Relaxed surfaces of SrYPd2 (Amm2)

Miller indices refer to the conventional cell with roughly a = 4.5 Å, b = 4.0 Å, c = 11.0 Å. A slab's termination, or an adsorbate's site, needn't be the most stable one. Unless it was free, the lattice is the bulk crystal's, which may come from another functional.

A (001) slab (4 Pd, 2 Sr and 2 Y atoms), relaxed in RPBE with the first 4 atoms held:
8
Lattice="3.9663 0 0 0 4.5833 0 0 0 24.2812" pbc="T T F"
Sr 0 0 6.441
Pd 1.983 2.292 7.415
Pd 1.983 0 9.093
Y 0 2.292 9.574
Sr 1.983 0 12.215
Pd 0 2.292 13.097
Pd 0 0 14.894
Y 1.983 2.292 15.249

A (001) slab with H added as an adsorbate (1 H, 8 Pd, 4 Sr and 4 Y atoms), relaxed in RPBE with the first 8 atoms held:
17
Lattice="3.9663 4.5833 0 -3.9663 4.5833 0 0 0 24.2812" pbc="T T F"
Sr 0 0 6.441
Sr 0 4.583 6.441
Pd -1.983 2.292 7.415
Pd 1.983 2.292 7.415
Pd -1.983 4.583 9.093
Pd 1.983 4.583 9.093
Y 0 2.292 9.574
Y 0 6.875 9.574
Sr -1.982 4.613 12.224
Sr 1.982 4.613 12.224
Pd 0 2.316 13.042
Pd 0 6.994 13.223
Pd 0 4.616 14.854
Pd 0 9.139 15.068
Y -1.899 2.299 15.288
Y 1.899 2.299 15.288
H 0 1.219 16.326

A (001) slab with H added as an adsorbate (1 H, 8 Pd, 4 Sr and 4 Y atoms), relaxed in RPBE with the first 8 atoms held:
17
Lattice="3.9663 4.5833 0 -3.9663 4.5833 0 0 0 24.2812" pbc="T T F"
Y -1.983 2.292 6.535
Y 1.983 2.292 6.535
Pd 0 0 6.892
Pd 0 4.583 6.892
Pd 0 2.292 8.686
Pd 0 6.875 8.686
Sr -1.983 4.583 9.574
Sr 1.983 4.583 9.574
Y 0.025 2.294 12.175
Y -0.025 6.877 12.175
Pd 1.983 4.544 12.694
Pd -1.983 4.685 12.73
Pd -1.983 2.318 14.273
Pd -1.983 6.838 14.559
Sr 0.031 4.587 15.362
Sr 3.935 4.587 15.362
H 1.983 2.925 16.169

A (001) slab with H added as an adsorbate (1 H, 8 Pd, 4 Sr and 4 Y atoms), relaxed in RPBE with the first 8 atoms held:
17
Lattice="3.9663 4.5833 0 -3.9663 4.5833 0 0 0 24.2812" pbc="T T F"
Sr 0 0 6.441
Sr 0 4.583 6.441
Pd -1.983 2.292 7.415
Pd 1.983 2.292 7.415
Pd -1.983 4.583 9.093
Pd 1.983 4.583 9.093
Y 0 2.292 9.574
Y 0 6.875 9.574
Sr -1.983 4.583 12.241
Sr 1.983 4.583 12.191
Pd 0 2.292 13.079
Pd 0 6.875 13.079
Pd -3.722 4.583 14.961
Pd -0.244 4.583 14.961
Y 1.983 2.484 15.223
Y 1.983 6.682 15.223
H -1.983 4.583 15.736

A (001) slab with CO added as an adsorbate (1 C, 1 O, 8 Pd, 4 Sr and 4 Y atoms), relaxed in RPBE with the first 8 atoms held:
18
Lattice="3.9663 4.5833 0 -3.9663 4.5833 0 0 0 24.2812" pbc="T T F"
Sr 0 0 6.441
Sr 0 4.583 6.441
Pd -1.983 2.292 7.415
Pd 1.983 2.292 7.415
Pd -1.983 4.583 9.093
Pd 1.983 4.583 9.093
Y 0 2.292 9.574
Y 0 6.875 9.574
Sr -1.983 4.557 12.234
Sr 1.983 4.585 12.235
Pd 0.029 2.269 13.155
Pd -0.029 6.853 13.155
Pd -3.759 4.575 14.913
Pd -0.207 4.575 14.913
Y 1.983 6.774 15.329
Y 1.983 2.453 15.416
C -1.983 4.462 16.253
O -1.983 5.45 17.06

A (001) slab with CO added as an adsorbate (1 C, 1 O, 8 Pd, 4 Sr and 4 Y atoms), relaxed in RPBE with the first 8 atoms held:
18
Lattice="3.9663 4.5833 0 -3.9663 4.5833 0 0 0 24.2812" pbc="T T F"
Sr 0 0 6.441
Sr 0 4.583 6.441
Pd -1.983 2.292 7.415
Pd 1.983 2.292 7.415
Pd -1.983 4.583 9.093
Pd 1.983 4.583 9.093
Y 0 2.292 9.574
Y 0 6.875 9.574
Sr -1.961 4.571 12.217
Sr 1.99 4.573 12.211
Pd 0.006 6.897 13.034
Pd 0.029 2.244 13.117
Pd 0.02 4.592 14.774
Pd 0.005 9.104 14.923
Y 1.988 6.802 15.289
Y -1.928 6.826 15.372
C -0.139 1.181 16.545
O 0.865 1.443 17.241

A (001) slab with CO added as an adsorbate (1 C, 1 O, 8 Pd, 4 Sr and 4 Y atoms), relaxed in RPBE with the first 8 atoms held:
18
Lattice="3.9663 4.5833 0 -3.9663 4.5833 0 0 0 24.2812" pbc="T T F"
Y -1.983 2.292 6.535
Y 1.983 2.292 6.535
Pd 0 0 6.892
Pd 0 4.583 6.892
Pd 0 2.292 8.686
Pd 0 6.875 8.686
Sr -1.983 4.583 9.574
Sr 1.983 4.583 9.574
Y 0.032 2.292 12.14
Y 0.013 6.875 12.199
Pd 2.01 4.514 12.753
Pd -1.956 4.653 12.753
Pd -1.894 2.292 14.297
Pd -1.923 6.875 14.495
Sr -3.886 4.579 15.431
Sr 0.081 4.587 15.431
C -1.911 6.875 16.474
O -1.007 6.875 17.298
